Relaxed structures from a DFT study of Co substituting for Si at the coincidence interface of B20 CoSi(001) with Ru(0001)

They can include metastable forms and reference structures, such as a clean host or a free molecule. Learned potentials proposed many of the starting structures, and made any amorphous part.

A slab (Co61Ru60Si59, net moment 6.7 μB), relaxed in r2SCAN with the first 35 atoms held:
180
Lattice="8.7644 4.3822 0 -4.3822 8.7644 0 0 0 33.05" pbc="T T F"
Ru 1.381 4.234 12.715
Ru 6.152 5.039 12.69
Ru -1.704 7.624 12.703
Ru 2.967 8.652 12.695
Ru 4.85 10.353 12.693
Ru 2.334 11.246 12.71
Ru 2.068 1.656 12.791
Ru 4.05 3.344 12.825
Ru -1.215 5.095 12.826
Ru 0.808 6.862 12.789
Ru 5.459 7.745 12.759
Ru -0.606 2.473 12.948
Ru 0.221 9.456 12.897
Ru 3.491 5.972 13.019
Ru 4.301 12.973 13.023
Si -2.846 5.906 14.739
Co 2.367 3.61 14.833
Co 6.685 3.731 14.821
Si 1.518 5.778 14.766
Si 5.727 5.969 14.778
Co 2.265 7.986 14.801
Co -2.191 8.228 14.836
Si 1.44 10.272 14.757
Si 1.256 1.531 14.917
Co 6.71 8.083 14.86
Si 0.047 8.065 15.22
Si 0.102 3.701 15.255
Si 4.454 8.05 15.285
Si 4.497 3.641 15.475
Co 3.595 10.253 15.525
Si 4.423 12.406 15.517
Co -0.761 5.935 15.567
Co -0.76 10.262 15.617
Co 3.602 5.895 15.703
Co 7.911 5.92 15.659
Ru 3.559 1.848 6.515
Ru 0.938 2.722 6.538
Ru -1.685 3.59 6.514
Ru 5.607 3.609 6.527
Ru 2.986 4.474 6.525
Ru 0.352 5.345 6.526
Ru 7.66 5.352 6.518
Ru -2.261 6.231 6.516
Ru 5.024 6.222 6.523
Ru 2.401 7.101 6.514
Ru -0.224 7.974 6.512
Ru -2.86 8.87 6.523
Ru 4.44 8.851 6.514
Ru 1.824 9.736 6.506
Ru 3.861 11.489 6.497
Ru 0.264 9.476 8.542
Ru 4.935 10.357 8.539
Ru 2.021 1.57 8.588
Ru -0.616 2.453 8.569
Ru 4.048 3.336 8.559
Ru 1.441 4.206 8.585
Ru -1.198 5.064 8.564
Ru 6.12 5.086 8.575
Ru 3.47 5.956 8.578
Ru 0.857 6.834 8.563
Ru -1.781 7.71 8.556
Ru 5.536 7.702 8.555
Ru 2.885 8.577 8.551
Ru 2.316 11.214 8.555
Ru 4.366 12.985 8.56
Ru 5.598 3.591 10.648
Ru -0.217 8.007 10.644
Ru 4.456 8.858 10.617
Ru 3.862 11.544 10.65
Ru 3.6 1.861 10.687
Ru 0.913 2.722 10.715
Ru -1.683 3.592 10.719
Ru 3.012 4.502 10.732
Ru 0.328 5.379 10.673
Ru 7.723 5.372 10.716
Ru -2.267 6.214 10.656
Ru 5.006 6.242 10.69
Ru 2.413 7.102 10.719
Ru -2.85 8.847 10.721
Ru 1.802 9.728 10.663
Co 1.346 4.913 16.892
Co 5.728 4.955 16.925
Si -2.147 7.191 16.929
Co 1.348 9.297 16.874
Co 5.713 9.343 16.878
Si 2.246 11.55 16.941
Si 2.248 2.777 16.977
Si 2.219 7.156 16.966
Si 6.598 7.202 16.971
Co -3.052 9.342 16.971
Si -0.789 4.98 17.712
Si -0.778 9.351 17.741
Si 3.592 9.357 17.72
Co 0.101 2.741 17.842
Co 4.498 2.717 17.817
Si 3.605 4.976 17.786
Si 7.959 4.989 17.773
Co 0.093 7.104 17.827
Co 4.467 11.488 17.806
Co 4.486 7.124 17.85
Co 2.278 3.664 19.098
Co 6.656 3.654 19.09
Si 1.403 5.798 19.148
Co -2.095 8.037 19.09
Co 2.271 8.051 19.081
Co 6.655 8.064 19.089
Si 1.408 10.177 19.145
Si 5.784 10.189 19.136
Si 1.405 1.422 19.165
Si 5.786 5.803 19.164
Si 0.028 3.616 19.966
Si 4.423 3.608 19.963
Co 7.918 5.85 20.024
Co -0.847 5.856 20.007
Co 3.543 5.855 20.023
Si 0.036 7.997 19.965
Si 4.411 8.005 19.967
Co -0.832 10.238 20.02
Co 3.545 10.236 20.015
Si 4.419 12.369 19.957
Si 2.221 2.792 21.339
Co 1.354 4.936 21.288
Co 5.731 4.918 21.305
Si -2.156 7.173 21.342
Si 2.221 7.178 21.342
Si 6.607 7.176 21.343
Co -3.039 9.308 21.286
Co 1.356 9.318 21.301
Co 5.731 9.316 21.297
Si 2.235 11.554 21.35
Co 0.078 2.749 22.2
Co 4.473 2.751 22.233
Si -0.78 4.985 22.154
Si 3.594 4.994 22.157
Si 7.983 4.981 22.164
Co 0.087 7.143 22.207
Co 4.466 7.137 22.211
Si -0.783 9.369 22.151
Si 3.597 9.37 22.167
Co 4.477 11.503 22.227
Si 1.382 1.45 23.545
Co 2.299 3.672 23.477
Co 6.676 3.676 23.495
Si 1.391 5.808 23.549
Co -2.116 8.093 23.458
Co 2.273 8.053 23.494
Co 6.655 8.053 23.471
Si 5.774 5.815 23.557
Si 1.394 10.188 23.562
Si 5.79 10.22 23.616
Co -0.811 5.799 24.341
Si 0.027 3.612 24.357
Si 4.406 3.62 24.38
Co 3.522 5.849 24.382
Co 7.905 5.851 24.382
Si -0.028 7.971 24.403
Si 4.405 7.992 24.37
Co 3.514 10.224 24.397
Co -0.872 10.251 24.374
Si 4.436 12.364 24.405
Co 1.383 4.904 25.651
Co 5.758 4.914 25.654
Co -3.017 9.347 25.666
Co 1.36 9.289 25.651
Co 5.718 9.258 25.669
Co -2.123 7.162 25.815
Si 2.251 2.788 25.949
Si 2.252 7.141 25.945
Si 6.631 7.14 25.949
Si 2.227 11.522 25.916
Co 0.051 2.737 26.491
Co 4.436 2.695 26.502
Si -0.804 4.934 26.503
Si 3.607 4.898 26.538
Co 0.102 7.066 26.527
Co 4.433 7.067 26.509
Si -0.784 9.28 26.543
Co 4.373 11.461 26.512
Si 7.974 4.946 26.552
Si 3.582 9.272 26.555

A slab (Co61Ru60Si59, net moment 7.1 μB), relaxed in r2SCAN with the first 35 atoms held:
180
Lattice="8.7644 4.3822 0 -4.3822 8.7644 0 0 0 33.05" pbc="T T F"
Ru 1.381 4.234 12.715
Ru 6.152 5.039 12.69
Ru -1.704 7.624 12.703
Ru 2.967 8.652 12.695
Ru 4.85 10.353 12.693
Ru 2.334 11.246 12.71
Ru 2.068 1.656 12.791
Ru 4.05 3.344 12.825
Ru -1.215 5.095 12.826
Ru 0.808 6.862 12.789
Ru 5.459 7.745 12.759
Ru -0.606 2.473 12.948
Ru 0.221 9.456 12.897
Ru 3.491 5.972 13.019
Ru 4.301 12.973 13.023
Si -2.846 5.906 14.739
Co 2.367 3.61 14.833
Co 6.685 3.731 14.821
Si 1.518 5.778 14.766
Si 5.727 5.969 14.778
Co 2.265 7.986 14.801
Co -2.191 8.228 14.836
Si 1.44 10.272 14.757
Si 1.256 1.531 14.917
Co 6.71 8.083 14.86
Si 0.047 8.065 15.22
Si 0.102 3.701 15.255
Si 4.454 8.05 15.285
Si 4.497 3.641 15.475
Co 3.595 10.253 15.525
Si 4.423 12.406 15.517
Co -0.761 5.935 15.567
Co -0.76 10.262 15.617
Co 3.602 5.895 15.703
Co 7.911 5.92 15.659
Ru 3.559 1.848 6.515
Ru 0.938 2.722 6.538
Ru -1.685 3.59 6.514
Ru 5.607 3.609 6.527
Ru 2.986 4.474 6.525
Ru 0.352 5.345 6.526
Ru 7.66 5.352 6.518
Ru -2.261 6.231 6.516
Ru 5.024 6.222 6.523
Ru 2.401 7.101 6.514
Ru -0.224 7.974 6.512
Ru -2.86 8.87 6.523
Ru 4.44 8.851 6.514
Ru 1.824 9.736 6.506
Ru 3.861 11.489 6.497
Ru 0.264 9.476 8.542
Ru 4.935 10.357 8.539
Ru 2.021 1.57 8.588
Ru -0.616 2.453 8.569
Ru 4.048 3.336 8.559
Ru 1.441 4.206 8.585
Ru -1.198 5.064 8.564
Ru 6.119 5.086 8.575
Ru 3.47 5.956 8.578
Ru 0.857 6.834 8.563
Ru -1.781 7.71 8.556
Ru 5.536 7.702 8.555
Ru 2.885 8.577 8.551
Ru 2.316 11.214 8.555
Ru 4.366 12.985 8.56
Ru 5.598 3.591 10.648
Ru -0.217 8.007 10.644
Ru 4.456 8.858 10.617
Ru 3.862 11.544 10.65
Ru 3.6 1.861 10.687
Ru 0.913 2.722 10.715
Ru -1.683 3.592 10.719
Ru 3.012 4.502 10.732
Ru 0.328 5.379 10.673
Ru 7.723 5.372 10.716
Ru -2.267 6.214 10.656
Ru 5.006 6.242 10.69
Ru 2.413 7.102 10.719
Ru -2.85 8.847 10.721
Ru 1.802 9.728 10.663
Co 1.347 4.913 16.892
Co 5.728 4.954 16.926
Si -2.148 7.191 16.928
Co 1.347 9.296 16.875
Co 5.714 9.344 16.876
Si 2.246 11.55 16.941
Si 2.247 2.777 16.978
Si 2.221 7.156 16.966
Si 6.597 7.201 16.971
Co -3.053 9.343 16.972
Si -0.789 4.979 17.711
Si -0.778 9.352 17.742
Si 3.593 9.357 17.719
Co 0.101 2.74 17.845
Co 4.496 2.718 17.817
Si 3.605 4.977 17.788
Si 7.958 4.989 17.772
Co 0.094 7.103 17.827
Co 4.485 7.124 17.849
Co 4.467 11.49 17.806
Co 2.279 3.664 19.102
Co 6.653 3.655 19.089
Co -2.094 8.037 19.088
Co 2.269 8.05 19.081
Co 6.657 8.063 19.088
Si 1.406 10.177 19.145
Si 5.785 10.189 19.131
Si 1.406 1.423 19.169
Si 1.404 5.796 19.15
Si 5.785 5.804 19.163
Si 0.029 3.616 19.968
Si 4.421 3.607 19.967
Co 7.917 5.849 20.024
Co -0.845 5.856 20.001
Co 3.544 5.854 20.026
Si 0.037 7.997 19.965
Si 4.412 8.004 19.964
Co -0.833 10.241 20.024
Co 3.544 10.237 20.007
Si 4.419 12.373 19.955
Co 1.353 4.935 21.295
Co 5.728 4.915 21.306
Si -2.152 7.174 21.337
Si 2.224 7.179 21.343
Si 6.608 7.175 21.342
Co -3.032 9.306 21.294
Co 1.353 9.322 21.296
Co 5.737 9.316 21.287
Si 2.227 11.552 21.346
Si 2.225 2.794 21.35
Si -0.786 4.985 22.148
Si 3.594 9.371 22.148
Co 0.079 2.747 22.208
Si 3.598 4.996 22.169
Si 7.981 4.983 22.16
Co 0.08 7.13 22.206
Co 4.474 7.139 22.21
Si -0.782 9.367 22.153
Co 4.473 11.515 22.209
Co 4.471 2.754 22.254
Co 2.306 3.675 23.492
Co 6.663 3.679 23.489
Si 1.392 5.815 23.544
Co -2.096 8.063 23.482
Co 2.284 8.059 23.485
Co 6.667 8.055 23.485
Si 5.782 10.199 23.546
Si 1.398 1.44 23.555
Si 5.775 5.807 23.564
Si 1.397 10.196 23.572
Si 0.029 3.602 24.361
Co -0.86 5.838 24.371
Co 7.915 5.843 24.381
Co 3.534 5.863 24.389
Si 0.039 7.979 24.37
Si 4.409 8.015 24.355
Co -0.855 10.22 24.373
Co 3.533 10.239 24.374
Si 4.411 12.389 24.367
Si 4.377 3.631 24.466
Co 1.346 4.898 25.632
Co 5.768 9.302 25.643
Co 5.787 4.921 25.679
Co -2.982 9.294 25.651
Co 1.403 9.269 25.669
Si 2.285 2.771 25.947
Si -2.113 7.142 25.92
Si 2.27 7.126 25.917
Si 6.663 7.153 25.941
Si 2.276 11.523 25.945
Co 4.488 2.633 26.539
Co 0.08 2.709 26.499
Si -0.778 4.908 26.548
Co 0.072 7.063 26.492
Co 4.473 7.094 26.464
Si -0.752 9.256 26.542
Si 3.636 9.325 26.533
Co 4.466 11.487 26.489
Co 3.532 4.873 26.57
Si 8.017 4.924 26.552

A slab (Co61Ru60Si59, net moment 6.8 μB), relaxed in r2SCAN with the first 35 atoms held:
180
Lattice="8.7644 4.3822 0 -4.3822 8.7644 0 0 0 33.05" pbc="T T F"
Ru 1.381 4.234 12.715
Ru 6.152 5.039 12.69
Ru -1.704 7.624 12.703
Ru 2.967 8.652 12.695
Ru 4.85 10.353 12.693
Ru 2.334 11.246 12.71
Ru 2.068 1.656 12.791
Ru 4.05 3.344 12.825
Ru -1.215 5.095 12.826
Ru 0.808 6.862 12.789
Ru 5.459 7.745 12.759
Ru -0.606 2.473 12.948
Ru 0.221 9.456 12.897
Ru 3.491 5.972 13.019
Ru 4.301 12.973 13.023
Si -2.846 5.906 14.739
Co 2.367 3.61 14.833
Co 6.685 3.731 14.821
Si 1.518 5.778 14.766
Si 5.727 5.969 14.778
Co 2.265 7.986 14.801
Co -2.191 8.228 14.836
Si 1.44 10.272 14.757
Si 1.256 1.531 14.917
Co 6.71 8.083 14.86
Si 0.047 8.065 15.22
Si 0.102 3.701 15.255
Si 4.454 8.05 15.285
Si 4.497 3.641 15.475
Co 3.595 10.253 15.525
Si 4.423 12.406 15.517
Co -0.761 5.935 15.567
Co -0.76 10.262 15.617
Co 3.602 5.895 15.703
Co 7.911 5.92 15.659
Ru 3.56 1.848 6.515
Ru 0.938 2.723 6.538
Ru -1.685 3.591 6.514
Ru 5.608 3.609 6.527
Ru 2.987 4.475 6.525
Ru 0.352 5.346 6.526
Ru 7.66 5.352 6.518
Ru -2.261 6.231 6.516
Ru 5.024 6.222 6.523
Ru 2.401 7.101 6.514
Ru -0.224 7.974 6.512
Ru -2.86 8.87 6.523
Ru 4.44 8.851 6.514
Ru 1.824 9.736 6.505
Ru 3.861 11.489 6.497
Ru 0.265 9.476 8.542
Ru 4.936 10.357 8.539
Ru 2.021 1.57 8.588
Ru -0.616 2.453 8.569
Ru 4.048 3.336 8.559
Ru 1.441 4.206 8.585
Ru -1.198 5.064 8.564
Ru 6.12 5.086 8.575
Ru 3.471 5.956 8.578
Ru 0.858 6.834 8.563
Ru -1.781 7.71 8.556
Ru 5.536 7.702 8.555
Ru 2.885 8.577 8.551
Ru 2.316 11.214 8.554
Ru 4.367 12.985 8.56
Ru 5.598 3.592 10.648
Ru -0.217 8.008 10.643
Ru 4.456 8.858 10.617
Ru 3.862 11.544 10.65
Ru 3.6 1.861 10.687
Ru 0.914 2.722 10.715
Ru -1.683 3.592 10.719
Ru 3.012 4.503 10.731
Ru 0.328 5.38 10.673
Ru 7.723 5.373 10.716
Ru -2.267 6.215 10.656
Ru 5.007 6.242 10.69
Ru 2.413 7.102 10.719
Ru -2.85 8.847 10.721
Ru 1.802 9.728 10.663
Co 1.345 4.915 16.892
Co 5.729 4.954 16.928
Si -2.151 7.189 16.924
Co 1.344 9.292 16.877
Co 5.713 9.342 16.875
Si 2.248 11.55 16.941
Si 2.247 2.777 16.975
Si 2.225 7.157 16.969
Si 6.593 7.2 16.972
Co -3.054 9.342 16.971
Si -0.793 4.974 17.708
Si -0.779 9.356 17.742
Si 3.594 9.354 17.721
Co 0.102 2.74 17.842
Co 4.5 2.717 17.818
Si 3.607 4.979 17.787
Si 7.958 4.989 17.774
Co 0.092 7.1 17.832
Co 4.467 11.488 17.806
Co 4.484 7.12 17.86
Co 2.29 3.664 19.093
Co 6.654 3.656 19.091
Si 1.411 5.798 19.141
Co -2.09 8.034 19.079
Co 2.273 8.046 19.086
Co 6.657 8.062 19.095
Si 1.41 10.175 19.146
Si 5.784 10.184 19.13
Si 1.407 1.421 19.166
Si 5.785 5.804 19.174
Si 0.022 3.604 19.965
Si 4.424 3.609 19.973
Co 7.921 5.844 20.027
Co -0.853 5.855 20
Co 3.535 5.859 20.042
Si 0.037 8.003 19.968
Si 4.41 8 19.979
Co -0.83 10.24 20.015
Co 3.552 10.233 20.007
Si 4.421 12.371 19.953
Co 1.352 4.898 21.238
Si 2.236 2.78 21.347
Co 5.721 4.919 21.316
Si -2.151 7.179 21.339
Co -3.032 9.304 21.288
Co 1.366 9.321 21.294
Co 5.76 9.304 21.295
Si 2.237 11.557 21.341
Si 2.204 7.14 21.411
Si 6.628 7.175 21.353
Si -0.785 9.363 22.145
Si 3.614 9.375 22.145
Co 0.105 2.746 22.223
Co 4.48 2.738 22.24
Si -0.724 5.007 22.199
Si 3.555 5.011 22.199
Si 7.99 4.987 22.164
Co 4.494 7.138 22.227
Co 0.034 7.176 22.162
Co 4.483 11.514 22.209
Co 2.33 3.613 23.513
Co 6.687 3.672 23.487
Co -2.091 8.064 23.494
Co 2.337 8.111 23.489
Co 6.68 8.06 23.491
Si 1.403 1.423 23.568
Co 1.379 5.819 23.554
Si 5.798 5.803 23.565
Si 1.418 10.193 23.56
Si 5.776 10.193 23.563
Si 4.447 3.59 24.4
Si 0.068 3.658 24.373
Co -0.915 5.83 24.427
Co 3.602 5.803 24.413
Co 7.928 5.853 24.388
Si 0.079 7.922 24.35
Si 4.427 7.995 24.384
Co -0.838 10.21 24.384
Co 3.551 10.239 24.39
Si 4.427 12.38 24.378
Co 1.436 4.873 25.738
Co 5.803 4.898 25.673
Co -2.975 9.281 25.666
Co 1.404 9.279 25.651
Co 5.768 9.276 25.674
Si 2.243 7.112 25.793
Si -2.111 7.14 25.939
Si 6.655 7.138 25.948
Si 2.288 2.725 25.969
Si 2.286 11.511 25.952
Co 0.085 2.695 26.501
Co 4.485 2.667 26.521
Co 0.081 7.062 26.507
Co 4.443 7.078 26.51
Si -0.729 9.265 26.541
Si 3.623 9.3 26.547
Co 4.47 11.467 26.509
Si -0.742 4.889 26.58
Si 3.672 4.865 26.565
Si 8.024 4.91 26.551

A slab (Co61Ru60Si59, net moment 3.7 μB), relaxed in r2SCAN with the first 35 atoms held:
180
Lattice="8.7644 4.3822 0 -4.3822 8.7644 0 0 0 33.05" pbc="T T F"
Ru 1.381 4.234 12.715
Ru 6.152 5.039 12.69
Ru -1.704 7.624 12.703
Ru 2.967 8.652 12.695
Ru 4.85 10.353 12.693
Ru 2.334 11.246 12.71
Ru 2.068 1.656 12.791
Ru 4.05 3.344 12.825
Ru -1.215 5.095 12.826
Ru 0.808 6.862 12.789
Ru 5.459 7.745 12.759
Ru -0.606 2.473 12.948
Ru 0.221 9.456 12.897
Ru 3.491 5.972 13.019
Ru 4.301 12.973 13.023
Si -2.846 5.906 14.739
Co 2.367 3.61 14.833
Co 6.685 3.731 14.821
Si 1.518 5.778 14.766
Si 5.727 5.969 14.778
Co 2.265 7.986 14.801
Co -2.191 8.228 14.836
Si 1.44 10.272 14.757
Si 1.256 1.531 14.917
Co 6.71 8.083 14.86
Si 0.047 8.065 15.22
Si 0.102 3.701 15.255
Si 4.454 8.05 15.285
Si 4.497 3.641 15.475
Co 3.595 10.253 15.525
Si 4.423 12.406 15.517
Co -0.761 5.935 15.567
Co -0.76 10.262 15.617
Co 3.602 5.895 15.703
Co 7.911 5.92 15.659
Co -1.769 7.782 4.733
Ru 3.56 1.841 6.503
Ru 0.94 2.719 6.537
Ru -1.695 3.6 6.518
Ru 5.606 3.61 6.527
Ru 2.989 4.475 6.524
Ru 7.666 5.346 6.52
Ru 0.351 5.351 6.518
Ru -2.283 6.16 6.485
Ru 5.024 6.217 6.524
Ru 2.392 7.1 6.516
Ru -0.108 7.979 6.481
Ru -2.949 8.943 6.494
Ru 4.455 8.852 6.516
Ru 1.821 9.732 6.505
Ru 3.87 11.492 6.488
Ru -1.778 7.712 8.534
Ru 0.269 9.479 8.546
Ru 4.93 10.358 8.543
Ru 2.023 1.578 8.594
Ru -0.616 2.452 8.574
Ru 4.048 3.333 8.55
Ru 1.44 4.209 8.584
Ru -1.189 5.061 8.569
Ru 6.117 5.084 8.577
Ru 3.475 5.952 8.579
Ru 0.866 6.825 8.576
Ru 5.535 7.699 8.557
Ru 2.888 8.576 8.554
Ru 2.322 11.215 8.553
Ru 4.356 12.982 8.573
Ru 5.596 3.589 10.649
Ru -2.265 6.217 10.644
Ru -0.218 8.007 10.633
Ru 4.458 8.857 10.617
Ru 3.601 1.86 10.691
Ru 0.914 2.723 10.715
Ru -1.685 3.593 10.719
Ru 3.013 4.5 10.734
Ru 0.327 5.379 10.679
Ru 7.722 5.375 10.717
Ru 5.007 6.241 10.693
Ru 2.415 7.102 10.72
Ru -2.846 8.847 10.709
Ru 1.804 9.729 10.662
Ru 3.863 11.544 10.657
Co 1.346 4.91 16.893
Co 5.727 4.954 16.924
Si -2.146 7.192 16.928
Co 1.348 9.297 16.873
Co 5.709 9.338 16.883
Si 2.244 11.549 16.94
Si 2.249 2.777 16.978
Si 2.217 7.156 16.965
Si 6.597 7.199 16.968
Co -3.053 9.345 16.971
Si -0.787 4.985 17.712
Si -0.777 9.351 17.741
Si 3.588 9.357 17.722
Co 4.498 2.718 17.817
Si 3.604 4.976 17.787
Si 7.957 4.988 17.77
Co 0.092 7.105 17.826
Co 4.488 7.125 17.85
Co 4.467 11.487 17.803
Co 0.098 2.739 17.85
Co 2.276 3.666 19.1
Co 6.656 3.654 19.088
Co -2.098 8.037 19.09
Co 2.27 8.046 19.082
Co 6.662 8.065 19.082
Si 1.405 10.173 19.144
Si 5.784 10.191 19.139
Si 1.411 1.424 19.166
Si 1.401 5.8 19.153
Si 5.784 5.801 19.162
Si 0.032 3.622 19.975
Si 4.425 3.609 19.965
Co -0.842 5.857 20.014
Co 3.544 5.853 20.024
Co 7.914 5.863 20.016
Si 0.032 7.996 19.962
Si 4.408 8.002 19.969
Co -0.829 10.24 20.02
Co 3.539 10.229 20.008
Si 4.419 12.371 19.953
Si 2.223 2.799 21.344
Co 1.346 4.945 21.303
Co 5.734 4.923 21.303
Si -2.162 7.173 21.336
Si 2.225 7.175 21.348
Si 6.607 7.178 21.348
Co -3.036 9.318 21.281
Co 1.349 9.301 21.303
Co 5.729 9.314 21.291
Si 2.233 11.551 21.343
Co 0.083 2.752 22.213
Co 4.478 2.757 22.222
Si -0.792 4.993 22.166
Si 3.595 4.992 22.163
Si 7.984 4.987 22.15
Co 0.09 7.141 22.234
Co 4.468 7.132 22.215
Si -0.786 9.379 22.159
Si 3.6 9.366 22.163
Co 4.462 11.504 22.193
Co -2.093 8.057 23.441
Co 2.291 3.68 23.484
Co 6.686 3.677 23.487
Co 2.265 8.063 23.496
Co 6.658 8.055 23.477
Si 1.407 1.437 23.551
Si 1.383 5.818 23.574
Si 5.782 5.815 23.564
Si 1.392 10.192 23.567
Si 5.785 10.229 23.605
Si 4.471 12.401 24.328
Si 0.02 3.614 24.366
Si 4.423 3.625 24.373
Co -0.862 5.834 24.372
Co 3.522 5.842 24.387
Co 7.922 5.84 24.372
Si -0.047 8.001 24.421
Si 4.399 7.988 24.366
Co 3.532 10.234 24.376
Co -0.847 10.264 24.371
Co 1.366 4.91 25.661
Co 5.801 4.899 25.662
Co 5.737 9.223 25.662
Co -2.958 9.331 25.668
Co 1.392 9.311 25.677
Si 6.642 7.116 25.946
Si 2.339 11.531 25.945
Si 2.288 2.794 25.955
Si 2.202 7.134 25.96
Co 4.643 11.485 26.389
Co 0.079 2.717 26.49
Co 4.499 2.729 26.493
Si -0.814 4.899 26.493
Si 3.625 4.899 26.537
Si 8.063 4.923 26.543
Co -0.015 7.095 26.483
Co 4.418 7.064 26.501
Si 3.611 9.272 26.53
Si -0.763 9.355 26.545

A slab (Co61Ru60Si59, net moment 7.9 μB), relaxed in r2SCAN with the first 35 atoms held:
180
Lattice="8.7644 4.3822 0 -4.3822 8.7644 0 0 0 33.05" pbc="T T F"
Ru 1.381 4.234 12.715
Ru 6.152 5.039 12.69
Ru -1.704 7.624 12.703
Ru 2.967 8.652 12.695
Ru 4.85 10.353 12.693
Ru 2.334 11.246 12.71
Ru 2.068 1.656 12.791
Ru 4.05 3.344 12.825
Ru -1.215 5.095 12.826
Ru 0.808 6.862 12.789
Ru 5.459 7.745 12.759
Ru -0.606 2.473 12.948
Ru 0.221 9.456 12.897
Ru 3.491 5.972 13.019
Ru 4.301 12.973 13.023
Si -2.846 5.906 14.739
Co 2.367 3.61 14.833
Co 6.685 3.731 14.821
Si 1.518 5.778 14.766
Si 5.727 5.969 14.778
Co 2.265 7.986 14.801
Co -2.191 8.228 14.836
Si 1.44 10.272 14.757
Si 1.256 1.531 14.917
Co 6.71 8.083 14.86
Si 0.047 8.065 15.22
Si 0.102 3.701 15.255
Si 4.454 8.05 15.285
Si 4.497 3.641 15.475
Co 3.595 10.253 15.525
Si 4.423 12.406 15.517
Co -0.761 5.935 15.567
Co -0.76 10.262 15.617
Co 3.602 5.895 15.703
Co 7.911 5.92 15.659
Ru 3.559 1.848 6.515
Ru 0.938 2.722 6.538
Ru -1.685 3.59 6.514
Ru 5.607 3.609 6.527
Ru 2.986 4.474 6.525
Ru 0.352 5.345 6.526
Ru 7.659 5.352 6.518
Ru -2.261 6.231 6.516
Ru 5.024 6.221 6.523
Ru 2.401 7.101 6.514
Ru -0.224 7.974 6.512
Ru -2.86 8.869 6.523
Ru 4.44 8.851 6.514
Ru 1.824 9.735 6.506
Ru 3.861 11.489 6.497
Ru 0.264 9.476 8.542
Ru 4.935 10.357 8.539
Ru 2.021 1.569 8.588
Ru -0.616 2.452 8.569
Ru 4.048 3.336 8.559
Ru 1.441 4.206 8.585
Ru -1.198 5.064 8.564
Ru 6.119 5.086 8.575
Ru 3.47 5.956 8.578
Ru 0.857 6.834 8.563
Ru -1.781 7.71 8.556
Ru 5.536 7.701 8.555
Ru 2.885 8.576 8.551
Ru 2.316 11.213 8.555
Ru 4.366 12.985 8.56
Ru 5.598 3.591 10.648
Ru -0.217 8.007 10.644
Ru 4.456 8.858 10.617
Ru 3.861 11.544 10.65
Ru 3.6 1.861 10.687
Ru 0.913 2.722 10.715
Ru -1.683 3.592 10.719
Ru 3.012 4.502 10.732
Ru 0.328 5.379 10.673
Ru 7.723 5.372 10.716
Ru -2.267 6.214 10.656
Ru 5.006 6.242 10.69
Ru 2.412 7.102 10.719
Ru -2.85 8.847 10.721
Ru 1.802 9.727 10.663
Co 1.346 4.913 16.892
Co 5.728 4.955 16.926
Si -2.147 7.191 16.927
Co 1.346 9.296 16.873
Co 5.715 9.344 16.876
Si 2.246 11.55 16.94
Si 2.245 2.776 16.979
Si 2.221 7.156 16.966
Si 6.598 7.202 16.972
Co -3.054 9.342 16.972
Si -0.79 4.977 17.712
Si -0.779 9.352 17.74
Si 3.594 9.356 17.717
Co 0.1 2.738 17.847
Co 4.496 2.719 17.816
Si 3.604 4.977 17.787
Si 7.958 4.992 17.776
Co 0.095 7.101 17.826
Co 4.487 7.122 17.85
Co 4.468 11.489 17.806
Co 2.276 3.664 19.102
Co 6.651 3.658 19.086
Si 1.404 5.795 19.148
Co -2.091 8.037 19.086
Co 2.269 8.051 19.079
Co 6.658 8.061 19.093
Si 1.404 10.177 19.14
Si 5.787 10.188 19.131
Si 1.403 1.421 19.171
Si 5.792 5.808 19.169
Si 4.417 12.375 19.948
Si 0.028 3.611 19.972
Si 4.419 3.613 19.962
Co -0.839 5.854 20.004
Co 3.538 5.855 20.026
Si 0.036 7.997 19.963
Si 4.413 8.003 19.962
Co -0.834 10.242 20.019
Co 3.542 10.232 20.003
Co 7.924 5.848 20.051
Si 2.218 2.784 21.349
Co 1.341 4.927 21.304
Co 5.724 4.92 21.308
Si -2.147 7.169 21.338
Si 2.222 7.181 21.338
Co -3.028 9.295 21.293
Co 1.349 9.32 21.293
Co 5.731 9.318 21.287
Si 2.222 11.555 21.329
Si 6.612 7.178 21.357
Co 0.099 2.756 22.237
Co 4.465 2.757 22.235
Si -0.793 4.999 22.16
Si 3.592 5 22.164
Si 8.015 4.964 22.211
Co 0.092 7.127 22.21
Co 4.465 7.147 22.207
Si -0.781 9.381 22.151
Si 3.59 9.365 22.151
Co 4.454 11.5 22.173
Co 2.283 3.679 23.48
Co 6.633 3.68 23.47
Co 2.277 8.05 23.487
Co -2.047 8.077 23.46
Co 6.643 8.102 23.479
Si 1.353 1.375 23.61
Si 1.391 5.824 23.566
Si 5.758 5.836 23.552
Si 1.398 10.191 23.552
Si 5.733 10.263 23.603
Si 0.014 3.647 24.38
Si 4.405 3.637 24.384
Co -0.867 5.859 24.385
Co 3.524 5.858 24.386
Co 7.864 5.928 24.392
Si 0.037 8.009 24.377
Si 4.408 8.015 24.374
Co 3.516 10.194 24.364
Co -0.863 10.265 24.389
Co 4.461 12.449 24.407
Co 5.777 4.947 25.643
Co 1.389 4.922 25.665
Co 1.393 9.305 25.655
Co 5.765 9.297 25.683
Co -2.899 9.362 25.778
Si 2.307 11.573 25.841
Si -2.168 7.156 25.886
Si 2.251 7.155 25.927
Si 2.292 2.797 25.993
Si 6.64 7.169 25.954
Co 0.076 2.743 26.511
Co 4.508 2.742 26.499
Si 3.636 4.92 26.546
Si 8.031 4.909 26.49
Co 0.048 7.113 26.498
Co 4.441 7.093 26.508
Si -0.761 4.942 26.553
Si 3.606 9.285 26.557
Si -0.698 9.352 26.589
Co 4.445 11.427 26.6
